Relaxed structures: amorphous SiO2/HfO2 with an oxide layer of 50% Nb and 50% Te

Each slab has the added oxide between SiO2 below and HfO2 above. Learned potentials melted, quenched and relaxed it. DFT then relaxed only its middle, for up to 12 steps.

A slab (Hf24Nb4O114Si24Te4), relaxed in r2SCAN:
170
Lattice="10.5 0 0 0 10.5 0 0 0 30" pbc="T T F"
O 5.545 3.432 5.336
O 0.218 3.483 5.331
O 7.656 1.917 5.404
O 2.867 2.865 5.369
O 0.972 0.906 5.467
O 0.403 8.743 5.524
O 8.999 10.304 5.524
O 10.279 6.094 5.641
O 8.203 4.44 5.74
Si 1.363 2.436 5.858
Si 7.058 3.302 5.952
Si 0.024 10.211 6.046
Si 9.795 4.607 6.091
O 2.228 7.192 6.054
Si 4.264 2.882 6.215
Si 7.805 0.562 6.269
Si 0.621 7.326 6.264
O 6.435 10.212 6.265
O 4.045 9.175 6.514
O 4.459 1.349 6.744
Si 5.028 10.358 7.047
Si 3.308 7.849 7.063
O 4.31 6.599 7.353
O 1.403 2.57 7.479
O 6.815 3.069 7.523
O 4.238 3.925 7.473
O 10.083 4.404 7.703
O 0.079 10.281 7.683
O 8.265 0.832 7.814
O 0.199 7.421 7.849
O 2.075 5.135 7.884
Si 3.682 5.298 8.106
Si 1.043 3.939 8.279
O 2.537 8.238 8.451
O 5.268 10.115 8.627
Si 9.358 0.05 8.735
Si 6.473 3.223 9.054
Si 1.137 7.769 9.13
O 8.654 9.139 9.144
O 6.523 4.801 9.399
O 5.071 2.546 9.533
O 3.933 5.597 9.681
O 1.213 3.574 9.817
O 9.834 0.885 10.042
O 7.6 2.506 9.969
O 1.251 6.479 10.124
O 7.801 6.853 10.226
O 0.65 8.91 10.187
Si 5.191 9.653 10.176
O 4.451 8.22 10.299
Si 7.981 8.452 10.444
Si 6.991 5.556 10.754
Si 4.334 6.693 10.829
O 6.665 9.334 10.771
O 4.515 0.401 10.995
Si 4.665 2.033 11.02
Si 1.724 3.352 11.328
O 3.267 2.785 11.438
O 5.693 6.156 11.52
Si 10.063 1.194 11.634
Si 7.507 2.789 11.566
O 7.712 4.429 11.711
Si 1.622 6.357 11.715
O 8.966 8.531 11.708
Si 0.052 8.821 11.72
O 0.728 2.26 11.943
O 3.183 6.688 11.946
O 5.949 2.421 11.992
O 1.467 4.777 12.097
O 8.665 1.855 12.219
O 0.106 10.322 12.34
O 0.769 7.546 12.457
O 3.255 9.195 13.908
Te 4 0.315 14.749
O 2.204 6.08 14.736
O 2.494 1.297 14.959
Te 2.474 4.221 15.071
Hf 2.822 7.922 15.386
O 4.034 4.264 16.113
O 1.27 8.674 16.33
O 3.961 9.619 16.278
O 1.234 3.888 16.415
O 9.476 5.097 16.482
O 4.157 6.957 16.485
O 9.287 9.675 16.554
O 4.957 1.463 16.771
Te 0.532 10.285 17.038
O 7.042 3.552 17.173
Te 7.81 5.575 17.217
O 9.474 1.756 17.378
O 6.475 8.662 17.36
Hf 4.924 3.229 17.647
O 1.942 5.941 17.817
Hf 5.089 10.268 17.925
O 7.195 0.459 18.011
Nb 0.341 4.813 17.967
O 8.669 7.209 17.971
Nb 8.122 9.051 17.988
Nb 7.997 2.163 18.234
Nb 3.703 6.484 18.239
O 3.332 3.209 18.731
O 5.306 5.444 18.746
O 8.571 4.819 18.808
O 3.741 8.245 18.762
O 0.236 9.652 18.768
O 0.364 3.335 18.957
O 3.576 0.357 19.076
O 5.851 2.358 19.358
O 0.251 5.891 19.708
O 5.637 9.534 19.808
O 8.442 9.252 19.878
O 8.527 2.33 20.05
O 3.291 5.958 20.272
Hf 3.283 2.25 20.436
O 1.596 1.219 20.498
Hf 3.585 9.375 20.556
Hf 8.694 5.789 20.675
O 7.069 7.026 20.741
Hf 0.018 9.3 20.798
Hf 0.081 2.405 20.896
Hf 5.392 5.769 20.901
O 1.82 8.47 20.858
O 7.122 4.512 21.102
Hf 6.634 2.483 21.175
O 1.856 3.735 21.169
Hf 1.566 5.66 21.176
Hf 6.831 9.196 21.238
O 4.636 3.827 21.445
O 4.169 0.645 21.533
O 9.859 0.556 21.535
O 9.672 7.538 21.498
O 4.651 7.745 21.519
O 7.1 0.602 21.568
O 9.77 4.263 21.55
O 0.506 2.347 23.119
O 5.755 2.346 23.117
O 0.508 5.848 23.12
O 5.758 5.848 23.119
O 0.507 9.346 23.118
O 5.757 9.346 23.119
O 3.228 2.345 23.313
O 8.479 2.344 23.312
O 3.228 5.843 23.314
O 8.479 5.844 23.314
O 3.229 9.342 23.314
O 8.479 9.344 23.314
Hf 4.342 0.594 23.602
Hf 9.592 0.594 23.601
Hf 4.342 4.093 23.602
Hf 9.594 4.093 23.602
Hf 4.343 7.594 23.604
Hf 9.593 7.595 23.603
Hf 1.757 2.342 24.702
Hf 7.006 2.342 24.703
Hf 1.757 5.842 24.705
Hf 7.007 5.842 24.704
Hf 1.757 9.341 24.704
Hf 7.007 9.342 24.703
O 0.461 0.596 25.076
O 2.902 0.592 25.125
O 5.71 0.597 25.075
O 8.152 0.592 25.125
O 0.46 4.096 25.076
O 2.903 4.092 25.128
O 5.711 4.096 25.074
O 8.153 4.092 25.127
O 0.46 7.598 25.078
O 2.901 7.59 25.127
O 5.71 7.596 25.078
O 8.151 7.592 25.126

A slab (Hf24Nb4O114Si24Te4), relaxed in r2SCAN:
170
Lattice="10.5 0 0 0 10.5 0 0 0 30" pbc="T T F"
O 1.528 5.65 5.345
O 10.086 7.745 5.444
O 2.357 2.89 5.546
O 7.409 8.107 5.532
O 4.692 8.739 5.486
O 2.846 0.21 5.593
O 0.362 1.265 5.62
O 3.949 4.829 5.97
Si 0.961 7.053 6.026
O 2.122 8.178 5.965
O 8.904 10.155 6.014
Si 1.901 1.433 6.108
Si 2.369 4.428 6.1
O 8.444 2.309 6.245
Si 8.849 8.543 6.165
Si 3.306 9.261 6.192
O 6.804 4.389 6.258
Si 5.981 8.136 6.296
Si 9.491 1.085 6.465
Si 5.364 5.053 6.739
O 5.612 6.641 6.779
Si 8.04 3.655 7.069
O 9.398 4.539 7.321
O 0.579 6.617 7.543
O 1.598 4.3 7.555
O 6.166 9.104 7.604
O 1.927 1.31 7.741
O 8.875 8.168 7.74
O 3.611 9.394 7.792
O 9.86 1.13 8.053
Si 0.256 5.11 8.059
O 5.057 4.369 8.17
O 7.438 3.297 8.546
Si 4.966 9.235 8.683
Si 0.757 1.27 8.857
O 5.246 0.329 9.08
Si 6.084 3.861 9.318
Si 9.009 8.113 9.343
O 0.095 8.029 9.573
O 0.184 5.032 9.659
O 0.952 2.55 9.793
O 1.05 10.482 9.795
O 8.33 6.781 10.002
O 4.957 8.458 10.084
O 8.459 9.469 10.072
O 5.373 2.71 10.213
O 6.311 5.192 10.253
Si 5.535 1.096 10.45
Si 1.046 3.976 10.516
Si 0.983 9.011 10.461
O 2.433 8.395 10.7
O 2.567 4.408 10.768
O 7.043 0.957 10.996
Si 7.566 5.824 11.076
Si 8.368 0.127 11.207
O 9.544 1.278 11.176
O 4.623 0.413 11.593
O 8.208 4.424 11.669
Nb 3.909 9.089 11.714
O 0.185 9.039 11.858
O 0.307 3.757 11.959
Te 3.661 4.584 12.38
O 7.345 6.71 12.443
Te 0.097 2.005 12.637
O 8.465 9.997 12.72
O 2.537 10.041 12.805
O 2.622 5.978 13.007
O 4.397 8.013 13.029
Si 8.212 4.017 13.249
Si 9.803 9.192 13.174
O 2.729 3.185 13.326
O 9.029 2.614 13.512
O 9.422 7.787 13.805
O 6.763 3.726 13.89
Si 8.196 6.738 13.871
O 8.87 5.268 14.022
Si 1.895 9.801 14.241
O 0.261 10.084 14.155
O 4.643 5.129 14.34
Nb 3.308 6.783 14.794
O 2.088 8.323 14.85
O 0.752 2.343 14.909
O 4.739 2.576 15.013
Si 5.605 3.991 15.01
Nb 2.839 2.304 15.094
O 7.321 7.091 15.155
O 2.579 0.413 15.258
O 4.611 7.561 15.804
O 8.28 1.363 15.949
O 2.438 5.63 15.883
Nb 9.933 2.325 16.315
O 6.214 9.9 16.39
O 9.536 4.039 16.527
O 6.059 4.305 16.501
O 2.636 3.077 16.687
Hf 6.421 7.884 16.688
O 10.467 10.192 16.928
Te 6.668 1.113 16.959
Te 1.593 9.501 17.667
Hf 2.496 4.877 17.872
O 0.068 2.262 18.057
O 3.097 6.689 18.127
O 7.87 8.416 18.104
O 5.75 6.691 18.152
O 0.495 8.109 18.281
O 7.784 3.158 18.356
O 7.719 0.557 18.46
Hf 6.262 4.62 18.526
O 0.678 5.418 18.495
O 8.005 5.724 18.634
O 4.452 1.102 18.674
O 4.238 4.359 18.822
Hf 9.478 4.382 18.767
Hf 9.349 9.684 18.803
O 0.936 10.426 19.197
O 2.142 3.212 19.547
O 3.074 8.684 19.704
Hf 4.222 6.947 19.751
Hf 7.504 7.308 19.881
Hf 0.785 1.822 20.023
Hf 4.071 2.588 20.006
Hf 0.694 6.922 19.997
O 5.731 8.505 19.972
Hf 4.441 10.085 20.026
Hf 7.712 1.969 20.077
O 6.036 3.205 20.102
O 9.364 8.282 20.194
O 9.564 3.074 20.278
O 9.377 0.571 20.415
O 9.659 5.765 20.502
O 6.03 5.901 20.483
O 6.107 0.646 20.626
O 2.768 0.891 20.6
O 2.477 6.04 20.554
O 0.783 1.931 22.154
O 4.284 1.93 22.156
O 7.787 1.933 22.155
O 0.786 7.18 22.153
O 4.285 7.18 22.151
O 7.785 7.182 22.153
O 0.789 4.654 22.349
O 7.787 4.655 22.349
O 7.787 9.906 22.35
O 4.287 4.654 22.35
O 0.791 9.905 22.351
O 4.287 9.904 22.351
Hf 2.54 0.519 22.641
Hf 6.037 0.519 22.64
Hf 9.539 0.519 22.638
Hf 2.538 5.768 22.637
Hf 6.037 5.769 22.637
Hf 9.538 5.769 22.636
Hf 0.788 3.182 23.738
Hf 4.288 3.183 23.74
Hf 7.788 3.183 23.738
Hf 0.789 8.432 23.737
Hf 4.287 8.431 23.738
Hf 7.786 8.433 23.737
O 2.535 1.891 24.11
O 6.037 1.89 24.11
O 9.538 1.887 24.11
O 2.539 7.14 24.107
O 6.036 7.139 24.108
O 9.536 7.137 24.108
O 2.538 4.332 24.167
O 6.038 4.331 24.164
O 9.538 4.328 24.161
O 2.538 9.581 24.169
O 6.037 9.58 24.166
O 9.538 9.577 24.161

A slab (Hf24Nb4O114Si24Te4), relaxed in r2SCAN:
170
Lattice="10.5 0 0 0 10.5 0 0 0 30" pbc="T T F"
O 2.196 9.582 5.231
O 3.457 1.497 5.37
O 4.907 9.695 5.389
O 2.229 6.995 5.516
O 3.56 4.339 5.613
O 10.252 8.343 5.746
Si 3.481 10.419 5.801
Si 1.383 8.343 5.95
O 7.583 8.795 6.001
Si 3.714 2.834 6.3
Si 2.72 5.62 6.28
O 10.402 2.577 6.511
Si 6.082 9.27 6.466
O 9.355 0.16 6.586
O 1.267 4.969 6.6
Si 9.071 9.065 6.657
O 5.261 2.635 6.82
O 6.335 0.138 7.281
Si 0.986 3.529 7.274
O 5.471 8.047 7.33
Si 9.438 1.567 7.367
O 2.467 2.821 7.397
O 3.37 10.364 7.441
O 7.912 2.169 7.52
O 3.667 6.087 7.526
Si 6.341 1.71 7.636
O 1.453 8.596 7.556
O 9.073 8.654 8.246
Si 4.519 7.212 8.338
Si 2.511 9.425 8.459
O 0.241 3.894 8.648
O 10.253 1.353 8.761
O 9.43 6.233 8.986
O 3.45 8.221 9.049
O 5.881 1.779 9.184
Si 9.265 7.715 9.541
O 1.754 10.328 9.549
Si 9.792 4.786 9.591
O 5.499 6.749 9.563
O 8.316 4.177 9.88
Si 0.61 0.873 10.008
O 7.929 7.689 10.426
O 0.1 8.057 10.401
Si 5.312 2.144 10.636
O 1.242 2.226 10.579
O 3.755 2.499 10.615
Si 6.369 7.409 10.799
O 10.497 4.801 11.041
O 6.062 3.512 11.107
O 10.179 0.345 11.241
Si 7.66 3.599 11.221
O 5.903 8.924 11.189
O 8.263 2.114 11.368
Si 2.475 2.437 11.578
O 5.565 0.991 11.723
Si 0.908 7.902 11.81
O 1.7 6.476 11.965
O 1.971 9.108 11.978
O 6.29 6.407 12.064
Si 9.187 1.142 12.249
Si 1.075 5.008 12.214
O 2.24 3.885 12.264
O 2.538 1.195 12.609
O 7.928 4.457 12.607
Nb 6.34 10.032 12.713
O 8.212 10.494 12.887
O 10.322 7.91 12.997
Si 2.183 10.206 13.168
O 9.92 2.122 13.358
O 0.249 4.862 13.628
Te 6.429 5.244 13.653
O 6.035 8.578 13.767
O 0.726 10.354 13.928
O 3.351 9.701 14.114
O 5.725 0.487 14.399
Te 9.517 3.674 14.443
O 6.578 3.093 14.62
Te 10.096 8.981 14.632
O 7.587 6.074 14.834
Hf 4.725 8.981 15.326
Si 6.008 1.795 15.356
O 4.03 7.178 15.549
O 1.014 8.26 15.608
O 0.2 3.361 15.872
O 9.611 0.001 16.145
O 4.636 2.009 16.232
O 3.061 4.198 16.183
O 7.079 1.138 16.434
O 6.781 8.667 16.397
Hf 3.936 5.899 17.005
O 4.008 9.721 17.017
Nb 8.018 10.065 16.955
O 5.86 5.79 17.139
Hf 7.554 6.775 17.105
O 9.021 5.287 17.216
O 9.247 8.125 17.173
Nb 3.319 2.809 17.345
O 1.17 5.878 17.312
Nb 0.048 4.352 17.597
Hf 0.694 7.838 17.578
O 1.513 2.646 18.068
O 9.359 2.784 18.364
O 1.725 9.49 18.406
Si 3.296 10.027 18.403
O 4.062 4.021 18.537
O 3.469 7.061 18.522
O 3.595 1.146 18.762
O 7.818 10.225 18.767
O 7.418 7.27 19.101
O 0.421 4.451 19.53
O 7.448 4.41 19.617
O 0.33 7.515 19.551
O 10.162 0.552 19.727
Te 8.015 2.642 19.67
O 4.037 9.44 19.732
Hf 0.75 2.161 19.983
Hf 3.877 7.433 20.408
Hf 7.289 9.392 20.515
Hf 0.573 9.5 20.515
Hf 3.902 4.252 20.583
O 5.199 5.749 20.648
Hf 7.255 6.095 20.697
O 1.955 0.559 20.791
O 2.571 5.794 20.821
Hf 0.505 5.965 20.829
O 5.989 0.313 20.869
Hf 4.108 0.852 20.88
O 5.168 2.748 21.029
O 9.359 2.795 21.026
O 2.323 3.009 21.083
O 5.885 8.047 21.104
O 9.145 8.819 21.127
O 2.167 8.276 21.18
O 9.117 5.994 21.302
O 0.431 4.412 22.732
O 3.93 4.411 22.733
O 7.433 4.412 22.733
O 0.431 9.66 22.714
O 3.928 9.659 22.714
O 7.43 9.66 22.716
O 0.433 1.889 22.923
O 3.935 1.886 22.922
O 7.434 1.888 22.924
O 0.431 7.134 22.915
O 3.933 7.134 22.917
O 7.432 7.133 22.916
Hf 2.184 3.003 23.219
Hf 5.683 3.003 23.219
Hf 9.183 3.004 23.218
Hf 9.183 8.249 23.199
Hf 2.182 8.251 23.199
Hf 5.683 8.251 23.198
Hf 0.433 0.414 24.302
Hf 3.933 0.412 24.302
Hf 7.434 0.414 24.303
Hf 0.432 5.67 24.312
Hf 3.932 5.671 24.313
Hf 7.432 5.67 24.313
O 2.184 1.564 24.738
O 5.685 1.563 24.741
O 9.183 1.563 24.741
O 2.18 4.378 24.687
O 5.682 4.379 24.687
O 9.181 4.378 24.688
O 2.181 6.82 24.732
O 5.682 6.821 24.734
O 9.182 6.82 24.734
O 2.183 9.625 24.667
O 5.681 9.625 24.666
O 9.185 9.623 24.667

A slab (Hf24Nb4O114Si24Te4), relaxed in r2SCAN:
170
Lattice="10.5 0 0 0 10.5 0 0 0 30" pbc="T T F"
O 2.8 1.732 5.15
O 3.78 4.45 5.243
O 2.109 9.531 5.383
O 5.702 6.305 5.498
O 2.849 6.98 5.575
Si 3.501 2.99 5.932
Si 4.111 5.93 5.894
O 8.087 7.658 5.968
Si 2.239 0.499 6.081
Si 1.842 8.138 6.224
O 0.204 7.961 6.281
O 4.866 2.257 6.423
O 8.111 5.045 6.371
Si 7.133 6.383 6.37
O 0.777 1.049 6.508
O 9.102 10.183 6.486
Si 9.228 8.556 6.738
O 8.94 2.442 6.795
Si 9.775 1.052 7.095
O 2.535 3.349 7.197
O 3.264 0.193 7.362
Si 8.142 3.76 7.396
O 4.159 5.885 7.518
O 6.579 3.515 7.674
O 2.259 8.384 7.793
Si 5.511 2.351 7.897
O 6.653 6.576 7.913
O 4.837 8.443 7.927
O 8.918 8.432 8.329
Si 3.508 9.333 8.256
Si 5.133 6.892 8.361
O 6.283 1.079 8.542
O 9.939 0.973 8.715
Si 2.794 3.078 8.766
O 8.663 4.085 8.907
O 4.367 2.756 8.966
O 1.875 1.816 9.245
O 2.393 4.305 9.77
Si 8.46 8.702 9.818
O 3.68 9.765 9.795
Si 0.537 1.184 9.893
O 4.836 6.563 9.905
Si 6.935 0.901 10.02
O 8.048 10.24 10.075
Si 7.911 3.819 10.334
O 6.488 4.569 10.315
O 7.17 7.899 10.364
O 7.648 2.242 10.489
O 9.748 8.172 10.614
O 0.807 10.246 10.58
O 5.701 0.587 10.991
Si 5.414 5.516 11.019
O 0.047 2.085 11.15
Si 4.456 10.088 11.183
Si 0.524 8.845 11.302
Si 2.629 4.486 11.387
O 1.966 8.101 11.358
O 8.709 4.288 11.634
O 4.208 4.686 11.642
Si 6.498 7.928 11.846
O 5.12 8.774 11.882
O 2.257 3.101 12.133
O 1.793 5.682 12.096
O 3.441 0.314 12.179
O 6.116 6.401 12.19
Si 0.857 2.411 12.533
O 7.609 8.476 12.916
O 0.14 8.569 12.885
Nb 1.948 7.338 13.14
Si 9.212 4.501 13.152
O 9.52 6.112 13.164
O 1.239 1.051 13.364
O 10.476 3.479 13.371
Si 2.623 0.18 13.562
O 2.504 9.094 13.878
O 3.445 6.546 13.95
Nb 9.006 7.763 14
O 8.252 4.229 14.411
O 3.442 0.843 14.8
O 5.638 5.122 14.802
O 0.773 6.934 14.788
O 7.923 6.857 15.173
O 9.487 9.1 15.326
Te 4.705 6.569 15.463
Hf 7.44 5.024 16.038
O 3.647 3.304 16.346
Nb 3.485 1.602 16.535
Te 1.101 6.197 16.475
O 2.991 6.389 16.612
O 8.057 3.257 17.075
O 5.668 5.751 17.154
Hf 9.703 9.283 17.242
O 1.792 1.178 17.263
Te 6.33 9.307 17.341
O 5.003 0.707 17.439
O 0.6 7.755 17.403
O 8.651 0.535 17.51
O 8.656 5.798 17.482
O 8.025 8.384 17.771
O 5.105 8.09 17.991
Nb 8.482 2.141 18.401
O 10.38 2.492 18.906
O 0.209 10.082 19.005
O 3.434 2.269 19.132
Hf 5.187 6.159 19.076
O 6.547 10.018 19.127
Hf 1.586 1.213 19.244
O 6.677 2.167 19.191
O 3.434 4.951 19.213
O 6.821 4.857 19.27
O 3.24 10.281 19.335
Hf 8.443 6.164 19.388
Hf 5.008 1.003 19.531
O 10.377 5.343 19.548
Te 1.918 6.316 19.691
O 6.582 7.242 20.108
O 3.656 7.287 20.098
O 8.953 7.956 20.305
O 8.604 2.646 20.548
Hf 10.29 3.714 20.721
O 1.563 2.654 20.829
Hf 3.441 3.613 20.766
Hf 6.777 3.606 20.825
O 1.369 7.883 20.799
Hf 7.076 9.003 20.814
Hf 10.327 9.287 20.805
Hf 3.186 9.091 20.852
O 5.066 2.383 21.108
O 5.093 4.984 21.238
O 1.819 5.187 21.245
O 5.12 10.027 21.212
O 8.518 5.059 21.283
O 8.601 10.296 21.306
O 1.577 10.413 21.288
O 3.354 3.885 22.928
O 6.854 3.884 22.93
O 10.353 3.886 22.931
O 3.354 9.134 22.929
O 6.853 9.134 22.929
O 10.353 9.136 22.928
O 3.354 1.161 23.124
O 6.854 1.162 23.126
O 10.354 1.162 23.125
O 3.354 6.412 23.126
O 6.855 6.411 23.126
O 10.355 6.413 23.122
Hf 1.603 0.049 23.411
Hf 5.104 0.049 23.413
Hf 8.603 0.05 23.413
Hf 1.603 5.299 23.414
Hf 5.104 5.299 23.414
Hf 8.605 5.299 23.413
Hf 3.354 2.635 24.512
Hf 6.854 2.636 24.514
Hf 10.354 2.635 24.514
Hf 3.354 7.885 24.513
Hf 6.856 7.884 24.513
Hf 10.354 7.884 24.512
O 1.603 1.488 24.936
O 5.104 1.489 24.937
O 8.604 1.49 24.938
O 1.607 3.929 24.886
O 5.1 3.93 24.887
O 8.601 3.931 24.888
O 1.603 6.739 24.938
O 5.105 6.739 24.938
O 8.607 6.739 24.938
O 1.602 9.18 24.884
O 5.104 9.179 24.886
O 8.603 9.179 24.886

A slab (Hf24Nb4O114Si24Te4), relaxed in r2SCAN:
170
Lattice="10.5 0 0 0 10.5 0 0 0 30" pbc="T T F"
O 2.996 5.014 5.072
O 5.246 6.572 5.412
O 5.366 3.873 5.473
Si 4.455 5.193 5.775
O 0.257 4.085 6.036
O 7.318 8.254 6.007
Si 1.819 4.564 6.139
O 7.016 1.911 6.211
O 10.146 8.079 6.361
Si 5.887 7.631 6.497
O 3.101 0.407 6.593
Si 5.922 2.995 6.733
O 2.465 3.141 6.66
O 1.563 6.036 6.803
Si 8.675 8.676 6.845
O 4.772 8.794 6.75
O 8.685 10.321 6.894
Si 8.118 1.306 7.245
Si 0.922 7.451 7.242
O 2.119 8.527 7.179
Si 3.167 1.871 7.341
Si 3.418 9.474 7.326
O 9.255 2.443 7.356
O 4.248 5.209 7.433
O 4.739 2.2 7.489
Si 10.026 3.853 7.489
O 6.521 4.073 7.824
O 9.201 5.213 7.89
O 6.17 6.789 7.87
Si 5.619 5.339 8.343
O 8.483 7.932 8.27
O 0.644 3.569 8.643
O 7.323 1.287 8.66
O 0.328 7.123 8.735
O 2.486 1.594 8.796
Si 9.276 6.598 8.789
O 3.622 9.763 8.928
Si 3.008 0.449 9.831
O 5.463 5.352 9.929
Si 7.419 0.886 10.222
Si 0.718 3.279 10.216
O 8.698 6.208 10.217
O 8.699 10.397 10.429
O 0.146 1.797 10.569
O 1.776 10.266 10.644
O 2.258 3.408 10.689
O 6.184 0.042 10.923
O 3.831 1.338 10.963
O 7.606 2.233 11.126
O 10.368 4.276 11.145
Si 5.664 5.516 11.531
Si 0.838 0.725 11.555
Si 8.424 6.714 11.722
Si 2.97 2.465 11.799
O 6.822 6.586 11.932
O 8.951 8.21 11.859
Si 8.922 9.785 11.919
O 6.127 4.106 12.138
O 4.231 5.931 12.148
Si 6.905 2.764 12.505
O 10.349 10.347 12.46
Si 6.199 0.057 12.589
O 1.828 1.553 12.561
Si 0.116 4.907 12.624
O 1.628 5.524 12.605
O 9.35 5.914 12.776
O 3.543 3.506 12.862
O 7.782 10.296 12.921
O 5.882 1.603 13.012
Si 3.144 5.109 13.043
O 5.288 9.498 13.394
O 7.963 3.095 13.676
O 0.053 3.879 13.857
Te 2.456 9.882 14.543
O 3.338 5.421 14.588
Te 9.249 3.038 15.096
O 7.204 7.461 15.149
O 1.336 0.654 15.45
O 2.18 8.22 15.358
Te 5.594 9.039 15.425
O 6.865 10.402 15.407
O 5.756 4.925 15.492
O 3.94 10.375 15.591
O 2.451 3.305 15.805
O 8.678 4.688 15.825
Nb 7.171 5.92 16.11
Nb 3.95 4.541 16.234
O 7.923 2.056 16.504
Te 2.011 1.832 16.91
Nb 7.504 0.441 17.248
O 3.466 6.052 17.199
Nb 1.714 7.41 17.183
O 0.336 2.545 17.298
O 4.651 3.192 17.342
O 0.251 6.402 17.269
O 5.871 9.552 17.464
O 8.909 9.838 17.504
O 6.497 6.512 17.703
O 1.114 9.108 17.667
O 6.524 1.053 18.922
O 1.934 7.129 19.051
O 3.938 0.934 19.241
O 1.18 1.001 19.177
O 9.136 1.109 19.207
O 1.256 4.375 19.231
O 6.437 4.354 19.224
Hf 10.386 9.843 19.151
O 9.233 4.455 19.263
Hf 5.22 6.064 19.344
O 4.365 7.978 19.287
Hf 5.161 2.765 19.436
O 3.949 4.466 19.395
O 9.572 7.893 19.378
Hf 5.17 9.818 19.379
Hf 0.018 2.742 19.508
Hf 0.109 6.057 19.544
O 6.817 9.537 20.501
O 6.789 6.448 20.573
O 1.497 9.472 20.561
Hf 2.545 0.864 20.744
Hf 7.862 0.985 20.74
Hf 7.836 4.43 20.698
Hf 2.555 4.413 20.823
Hf 2.772 7.863 20.764
Hf 8.147 7.945 20.802
O 6.672 2.615 20.937
O 1.428 2.633 21.028
O 3.97 2.642 21.181
O 9.207 2.701 21.196
O 9.234 6.127 21.227
O 1.421 6.163 21.154
O 4.058 6.186 21.207
O 3.993 9.703 21.207
O 9.27 9.784 21.16
O 2.848 0.939 22.878
O 8.099 0.939 22.867
O 2.849 4.417 22.876
O 8.1 4.416 22.869
O 2.862 7.927 22.873
O 8.113 7.927 22.863
O 0.129 0.929 23.074
O 5.377 0.929 23.073
O 0.13 4.422 23.074
O 5.378 4.422 23.073
O 0.14 7.926 23.064
O 5.388 7.926 23.061
Hf 9.525 9.676 23.349
Hf 4.261 2.676 23.364
Hf 9.513 2.675 23.357
Hf 4.273 6.175 23.355
Hf 9.525 6.174 23.351
Hf 4.273 9.677 23.357
Hf 6.862 7.925 24.449
Hf 1.603 0.927 24.465
Hf 6.856 0.928 24.456
Hf 1.605 4.422 24.464
Hf 6.856 4.422 24.457
Hf 1.611 7.924 24.457
O 2.899 2.678 24.846
O 8.15 2.677 24.836
O 2.907 6.175 24.828
O 8.157 6.174 24.819
O 2.907 9.678 24.829
O 8.158 9.679 24.818
O 0.455 2.675 24.887
O 5.708 2.677 24.886
O 0.466 6.178 24.881
O 5.718 6.18 24.877
O 0.465 9.672 24.88
O 5.719 9.673 24.879
